Relaxed structures: Fm-3m Ag(110) on Pnma La2TiO5(001)

4 cells of Ag(110) on 1 of La2TiO5(001), with [001] along [010]; the film is strained by −4.0% and −4.8% in the plane and +5.5% along its normal. The learned potential PET-MAD placed the film on the substrate, for up to three pairs of terminations. DFT then relaxed up to 6 Å on each side of the interface, with the rest of the substrate held and the rest of the film rigid, and the same atoms of each slab alone.

The interface (32 Ag, 16 La, 40 O and 8 Ti atoms), relaxed in r2SCAN+rVV10:
96
Lattice="3.9194 0 0 0 10.9959 0 0 0 48" pbc="T T F"
O 2.942 2.511 6.96
La 0.976 3.834 7.184
O 2.947 8.784 7.527
O 2.945 5.235 7.823
Ti 0.974 8.959 7.955
O 0.979 10.551 8.662
La 2.939 1.129 8.864
O 0.978 2.503 9.09
O 0.983 7.912 9.39
La 2.944 6.413 9.691
O 0.984 5.174 10.477
O 2.937 2.94 10.778
Ti 0.994 3.421 10.761
O 2.939 10.926 11.028
La 0.98 9.537 11.452
O 2.94 8.006 11.767
O 0.98 3.003 12.55
La 2.939 1.494 12.855
O 0.98 0.092 13.323
Ti 2.939 7.625 13.615
O 0.98 8.112 13.576
O 2.939 5.906 14.093
La 0.98 4.445 14.601
O 2.939 3.089 14.763
O 2.939 8.587 15.245
La 0.98 9.943 15.407
O 2.939 0.408 15.915
Ti 2.939 2.127 16.393
O 0.98 2.614 16.432
O 0.98 5.59 16.685
La 2.939 6.992 17.153
O 0.98 8.501 17.458
O 2.939 2.495 18.239
La 0.98 4.004 18.544
O 2.939 5.406 19.012
O 2.939 8.382 19.265
Ti 0.98 8.868 19.304
O 0.98 10.588 19.782
La 2.939 1.053 20.29
O 0.98 2.409 20.452
O 0.98 7.906 20.934
La 2.939 6.551 21.096
O 0.98 5.09 21.604
O 2.939 2.884 22.121
Ti 0.98 3.371 22.082
O 2.939 10.904 22.374
La 0.98 9.502 22.842
O 2.939 7.993 23.147
O 0.979 3.024 23.944
La 2.939 1.477 24.257
O 0.98 0.096 24.66
O 0.983 8.076 24.934
Ti 2.915 7.633 24.971
O 2.934 5.935 25.549
La 0.977 4.484 26.022
O 2.938 3.119 26.269
O 2.942 8.643 26.55
La 0.981 9.97 26.809
O 2.94 0.492 27.051
Ti 2.937 2.087 27.777
O 0.98 2.359 27.966
O 0.981 5.646 27.982
La 2.943 7.022 28.331
O 0.982 8.487 28.681
Ag 0.987 1.982 30.3
Ag 0.986 4.773 30.269
Ag 0.986 10.215 30.384
Ag 0.986 7.518 30.822
Ag 2.946 3.371 31.739
Ag 2.946 0.633 31.79
Ag 2.946 6.066 31.985
Ag 2.946 8.916 32.099
Ag 0.986 2.005 33.386
Ag 0.986 4.715 33.439
Ag 0.986 10.286 33.495
Ag 0.986 7.482 33.613
Ag 2.946 3.361 34.939
Ag 2.946 0.646 34.968
Ag 2.946 6.093 35.025
Ag 2.946 8.889 35.047
Ag 0.987 1.999 36.53
Ag 0.987 4.748 36.53
Ag 0.987 7.497 36.53
Ag 0.987 10.246 36.53
Ag 2.944 0.627 38.043
Ag 2.944 3.376 38.043
Ag 2.944 6.125 38.043
Ag 2.944 8.874 38.043
Ag 0.983 1.998 39.598
Ag 0.983 4.747 39.598
Ag 0.983 7.496 39.598
Ag 0.983 10.245 39.598
Ag 2.941 0.624 41.054
Ag 2.941 3.373 41.054
Ag 2.941 6.122 41.054
Ag 2.941 8.871 41.054

The slab of Pnma La2TiO5(001) alone (16 La, 40 O and 8 Ti atoms), relaxed in r2SCAN+rVV10:
64
Lattice="3.9194 0 0 0 10.9959 0 0 0 35.84" pbc="T T F"
O 2.942 2.511 7.033
La 0.976 3.834 7.257
O 2.947 8.784 7.6
O 2.945 5.235 7.896
Ti 0.974 8.959 8.028
O 0.979 10.551 8.735
La 2.939 1.129 8.937
O 0.978 2.503 9.163
O 0.983 7.912 9.463
La 2.944 6.413 9.764
O 0.984 5.174 10.55
Ti 0.994 3.421 10.834
O 2.937 2.94 10.851
O 2.939 10.926 11.101
La 0.98 9.537 11.525
O 2.94 8.006 11.839
O 0.98 3.003 12.623
La 2.939 1.494 12.928
O 0.98 0.092 13.396
O 0.98 8.112 13.649
Ti 2.939 7.625 13.688
O 2.939 5.906 14.166
La 0.98 4.445 14.674
O 2.939 3.089 14.836
O 2.939 8.587 15.318
La 0.98 9.943 15.48
O 2.939 0.408 15.988
Ti 2.939 2.127 16.466
O 0.98 2.614 16.505
O 0.98 5.59 16.758
La 2.939 6.992 17.225
O 0.98 8.501 17.531
O 2.939 2.495 18.312
La 0.98 4.004 18.617
O 2.939 5.406 19.085
O 2.939 8.382 19.338
Ti 0.98 8.868 19.377
O 0.98 10.588 19.855
La 2.939 1.053 20.363
O 0.98 2.409 20.525
O 0.98 7.906 21.006
La 2.939 6.551 21.169
O 0.98 5.09 21.677
O 2.939 2.884 22.194
Ti 0.98 3.371 22.155
O 2.939 10.904 22.447
La 0.98 9.502 22.914
O 2.939 7.993 23.22
O 0.98 3.001 24.018
La 2.94 1.46 24.325
O 0.98 0.065 24.732
Ti 2.965 7.576 25.013
O 0.978 8.033 25.006
O 2.948 5.827 25.371
La 0.986 4.562 26.077
O 2.944 3.08 26.403
O 2.939 8.532 26.651
La 0.982 9.877 26.894
O 2.943 0.448 27.085
Ti 2.973 2.024 27.835
O 0.985 5.73 27.97
O 0.954 2.186 28.265
La 2.938 7.134 28.536
O 0.983 8.469 28.774

The strained slab of Fm-3m Ag(110) alone (32 Ag atoms), relaxed in r2SCAN+rVV10:
32
Lattice="3.9194 0 0 0 10.9959 0 0 0 24" pbc="T T F"
Ag 0.988 2.007 6.712
Ag 0.988 4.756 6.712
Ag 0.988 7.505 6.712
Ag 0.988 10.254 6.712
Ag 2.95 0.632 8.169
Ag 2.95 3.381 8.169
Ag 2.95 6.13 8.169
Ag 2.95 8.879 8.169
Ag 0.991 2.007 9.724
Ag 0.991 4.756 9.724
Ag 0.991 7.505 9.724
Ag 0.991 10.254 9.724
Ag 2.952 0.632 11.237
Ag 2.952 3.381 11.237
Ag 2.952 6.13 11.237
Ag 2.952 8.879 11.237
Ag 0.993 2.005 12.763
Ag 0.993 4.754 12.763
Ag 0.993 7.503 12.763
Ag 0.993 10.252 12.763
Ag 2.95 0.634 14.276
Ag 2.95 3.383 14.276
Ag 2.95 6.132 14.276
Ag 2.95 8.881 14.276
Ag 0.989 2.005 15.831
Ag 0.989 4.754 15.831
Ag 0.989 7.503 15.831
Ag 0.989 10.252 15.831
Ag 2.947 0.631 17.288
Ag 2.947 3.38 17.288
Ag 2.947 6.129 17.288
Ag 2.947 8.878 17.288

The interface (32 Ag, 16 La, 40 O and 8 Ti atoms), relaxed in r2SCAN+rVV10:
96
Lattice="3.9194 0 0 0 10.9959 0 0 0 50.4" pbc="T T F"
La 2.944 6.976 6.962
O 0.983 8.088 7.049
O 2.899 5.631 8.534
O 2.946 8.518 8.742
Ti 0.978 8.883 8.868
O 0.982 10.592 9.302
La 2.939 1.161 9.891
O 0.978 2.38 10.069
O 0.983 7.931 10.441
La 2.94 6.422 10.658
O 0.98 5.184 11.439
Ti 0.984 3.417 11.633
O 2.939 2.945 11.681
O 2.939 10.953 11.86
La 0.98 9.495 12.369
O 2.94 8.036 12.691
O 0.98 3.003 13.457
La 2.939 1.494 13.763
O 0.98 0.092 14.23
Ti 2.939 7.625 14.522
O 0.98 8.112 14.483
O 2.939 5.906 15.001
La 0.98 4.445 15.508
O 2.939 3.089 15.671
O 2.939 8.587 16.152
La 0.98 9.943 16.314
O 2.939 0.408 16.822
Ti 2.939 2.127 17.301
O 0.98 2.614 17.339
O 0.98 5.59 17.592
La 2.939 6.992 18.06
O 0.98 8.501 18.365
O 2.939 2.495 19.146
La 0.98 4.004 19.452
O 2.939 5.406 19.919
O 2.939 8.382 20.172
Ti 0.98 8.868 20.211
O 0.98 10.588 20.69
La 2.939 1.053 21.197
O 0.98 2.409 21.36
O 0.98 7.906 21.841
La 2.939 6.551 22.003
O 0.98 5.09 22.511
O 2.939 2.884 23.028
Ti 0.98 3.371 22.99
O 2.939 10.904 23.281
La 0.98 9.502 23.749
O 2.939 7.993 24.054
O 0.98 2.964 24.826
La 2.94 1.502 25.144
O 0.98 0.067 25.644
O 0.98 8.062 25.839
Ti 2.942 7.591 25.886
O 2.941 5.816 26.078
La 0.981 4.556 26.803
O 2.941 3.057 27.089
O 2.94 8.644 27.456
La 0.98 9.866 27.611
O 2.941 0.414 28.279
Ti 2.943 2.137 28.683
O 0.981 2.515 28.802
O 0.98 5.468 28.877
O 2.941 2.925 30.538
La 0.982 4.231 30.507
Ag 2.945 2.276 32.718
Ag 2.946 7.76 32.773
Ag 2.946 10.508 32.766
Ag 2.946 5.058 33.084
Ag 0.986 0.907 34.24
Ag 0.987 9.162 34.247
Ag 0.986 3.628 34.372
Ag 0.986 6.44 34.378
Ag 2.946 2.263 35.825
Ag 2.946 10.532 35.824
Ag 2.946 5.024 35.949
Ag 2.946 7.798 35.869
Ag 0.987 0.904 37.358
Ag 0.987 3.639 37.404
Ag 0.987 6.415 37.392
Ag 0.987 9.168 37.351
Ag 2.946 2.283 38.916
Ag 2.946 5.032 38.916
Ag 2.946 7.781 38.916
Ag 2.946 10.53 38.916
Ag 0.985 0.911 40.428
Ag 0.985 3.66 40.428
Ag 0.985 6.41 40.428
Ag 0.985 9.158 40.428
Ag 2.943 2.282 41.983
Ag 2.943 5.031 41.983
Ag 2.943 7.78 41.983
Ag 2.943 10.529 41.983
Ag 0.981 0.908 43.44
Ag 0.981 3.657 43.44
Ag 0.981 6.406 43.44
Ag 0.981 9.155 43.44

The slab of Pnma La2TiO5(001) alone (16 La, 40 O and 8 Ti atoms), relaxed in r2SCAN+rVV10:
64
Lattice="3.9194 0 0 0 10.9959 0 0 0 38.4" pbc="T T F"
La 2.944 6.976 7.414
O 0.983 8.088 7.502
O 2.899 5.631 8.986
O 2.946 8.518 9.195
Ti 0.978 8.883 9.32
O 0.982 10.592 9.755
La 2.939 1.161 10.343
O 0.978 2.38 10.521
O 0.983 7.931 10.894
La 2.94 6.422 11.11
O 0.98 5.184 11.891
O 2.939 2.945 12.134
Ti 0.984 3.417 12.086
O 2.939 10.953 12.313
La 0.98 9.495 12.821
O 2.94 8.036 13.144
O 0.98 3.003 13.91
La 2.939 1.494 14.215
O 0.98 0.092 14.683
O 0.98 8.112 14.936
Ti 2.939 7.625 14.974
O 2.939 5.906 15.453
La 0.98 4.445 15.961
O 2.939 3.089 16.123
O 2.939 8.587 16.604
La 0.98 9.943 16.767
O 2.939 0.408 17.274
Ti 2.939 2.127 17.753
O 0.98 2.614 17.791
O 0.98 5.59 18.045
La 2.939 6.992 18.512
O 0.98 8.501 18.818
O 2.939 2.495 19.599
La 0.98 4.004 19.904
O 2.939 5.406 20.372
O 2.939 8.382 20.625
Ti 0.98 8.868 20.663
O 0.98 10.588 21.142
La 2.939 1.053 21.65
O 0.98 2.409 21.812
O 0.98 7.906 22.293
La 2.939 6.551 22.456
O 0.98 5.09 22.963
Ti 0.98 3.371 23.442
O 2.939 2.884 23.48
O 2.939 10.904 23.734
La 0.98 9.502 24.201
O 2.939 7.993 24.507
O 0.98 2.981 25.285
La 2.939 1.515 25.587
O 0.98 0.071 26.082
Ti 2.939 7.582 26.341
O 0.98 8.059 26.289
O 2.939 5.813 26.581
La 0.98 4.546 27.322
O 2.939 3.05 27.547
O 2.939 8.617 27.915
La 0.98 9.863 28.035
O 2.94 0.363 28.705
Ti 2.94 2.087 29.12
O 0.98 2.44 29.23
O 0.976 5.334 29.463
O 2.94 2.823 30.947
La 0.98 3.991 31.013

The interface (32 Ag, 16 La, 40 O and 8 Ti atoms), relaxed in r2SCAN+rVV10:
96
Lattice="3.9194 0 0 0 10.9959 0 0 0 51.2" pbc="T T F"
La 2.939 7.465 6.883
O 0.976 6.422 7.223
O 0.981 9.132 7.385
O 2.94 8.225 9.113
Ti 0.977 8.872 9.15
O 0.979 10.458 9.977
La 2.939 1.049 10.19
O 0.979 2.314 10.299
O 0.981 7.804 10.83
La 2.941 6.545 11.006
O 0.983 5.094 11.562
O 2.938 2.851 11.933
Ti 0.985 3.352 11.864
O 2.939 10.923 12.191
La 0.98 9.512 12.587
O 2.939 7.957 12.928
O 0.98 3.003 13.724
La 2.939 1.494 14.029
O 0.98 0.092 14.497
O 0.98 8.112 14.75
Ti 2.939 7.625 14.788
O 2.939 5.906 15.267
La 0.98 4.445 15.775
O 2.939 3.089 15.937
O 2.939 8.587 16.418
La 0.98 9.943 16.581
O 2.939 0.408 17.088
Ti 2.939 2.127 17.567
O 0.98 2.614 17.606
O 0.98 5.59 17.859
La 2.939 6.992 18.326
O 0.98 8.501 18.632
O 2.939 2.495 19.413
La 0.98 4.004 19.718
O 2.939 5.406 20.186
O 2.939 8.382 20.439
Ti 0.98 8.868 20.477
O 0.98 10.588 20.956
La 2.939 1.053 21.464
O 0.98 2.409 21.626
O 0.98 7.906 22.107
La 2.939 6.551 22.27
O 0.98 5.09 22.777
O 2.939 2.884 23.294
Ti 0.98 3.371 23.256
O 2.939 10.904 23.548
La 0.98 9.502 24.015
O 2.939 7.993 24.321
O 0.979 3.023 25.114
La 2.939 1.476 25.453
O 0.981 0.076 25.849
O 0.98 8.127 26.132
Ti 2.939 7.658 26.192
O 2.938 5.917 26.568
La 0.978 4.458 26.997
O 2.936 3.215 27.211
O 2.941 8.704 27.756
La 0.982 9.961 27.859
O 2.945 0.573 28.08
Ti 2.948 2.181 28.876
O 0.975 2.884 28.978
O 2.935 1.946 30.64
La 0.979 3.26 31.493
O 2.938 4.454 31.859
Ag 2.939 6.034 33.533
Ag 2.939 0.567 33.621
Ag 2.939 8.802 33.609
Ag 2.939 3.297 34.023
Ag 0.979 7.401 35.068
Ag 0.98 10.155 35.082
Ag 0.98 1.882 35.237
Ag 0.98 4.704 35.311
Ag 2.939 0.521 36.73
Ag 2.939 6.069 36.724
Ag 2.939 8.786 36.675
Ag 2.939 3.287 36.843
Ag 0.98 7.424 38.218
Ag 0.98 10.146 38.198
Ag 0.98 1.897 38.277
Ag 0.98 4.683 38.298
Ag 2.939 0.539 39.79
Ag 2.939 3.288 39.79
Ag 2.939 6.037 39.79
Ag 2.939 8.786 39.79
Ag 0.978 1.917 41.303
Ag 0.978 4.666 41.303
Ag 0.978 7.415 41.303
Ag 0.978 10.164 41.303
Ag 2.936 0.539 42.858
Ag 2.936 3.288 42.858
Ag 2.936 6.037 42.858
Ag 2.936 8.786 42.858
Ag 0.974 1.914 44.314
Ag 0.974 4.663 44.314
Ag 0.974 7.412 44.314
Ag 0.974 10.161 44.314

The slab of Pnma La2TiO5(001) alone (16 La, 40 O and 8 Ti atoms), relaxed in r2SCAN+rVV10:
64
Lattice="3.9194 0 0 0 10.9959 0 0 0 38.4" pbc="T T F"
La 2.939 7.465 7.046
O 0.976 6.422 7.387
O 0.981 9.132 7.549
O 2.94 8.225 9.276
Ti 0.977 8.872 9.313
O 0.979 10.458 10.141
La 2.939 1.049 10.354
O 0.979 2.314 10.463
O 0.981 7.804 10.993
La 2.941 6.545 11.169
O 0.983 5.094 11.726
Ti 0.985 3.352 12.028
O 2.938 2.851 12.096
O 2.939 10.923 12.354
La 0.98 9.512 12.751
O 2.939 7.957 13.092
O 0.98 3.003 13.887
La 2.939 1.494 14.193
O 0.98 0.092 14.66
O 0.98 8.112 14.914
Ti 2.939 7.625 14.952
O 2.939 5.906 15.431
La 0.98 4.445 15.938
O 2.939 3.089 16.101
O 2.939 8.587 16.582
La 0.98 9.943 16.744
O 2.939 0.408 17.252
Ti 2.939 2.127 17.731
O 0.98 2.614 17.769
O 0.98 5.59 18.022
La 2.939 6.992 18.49
O 0.98 8.501 18.795
O 2.939 2.495 19.576
La 0.98 4.004 19.882
O 2.939 5.406 20.349
O 2.939 8.382 20.602
Ti 0.98 8.868 20.641
O 0.98 10.588 21.12
La 2.939 1.053 21.627
O 0.98 2.409 21.79
O 0.98 7.906 22.271
La 2.939 6.551 22.433
O 0.98 5.09 22.941
Ti 0.98 3.371 23.42
O 2.939 2.884 23.458
O 2.939 10.904 23.711
La 0.98 9.502 24.179
O 2.939 7.993 24.484
O 0.98 3.027 25.28
La 2.94 1.483 25.622
O 0.98 0.078 26.014
Ti 2.94 7.631 26.348
O 0.98 8.114 26.285
O 2.94 5.885 26.693
La 0.98 4.439 27.187
O 2.939 3.175 27.402
O 2.94 8.664 27.92
La 0.98 9.932 28.001
O 2.94 0.52 28.298
Ti 2.94 2.134 29.086
O 0.98 2.791 29.108
O 2.939 1.961 30.862
O 2.939 4.684 31.03
La 0.98 3.623 31.324
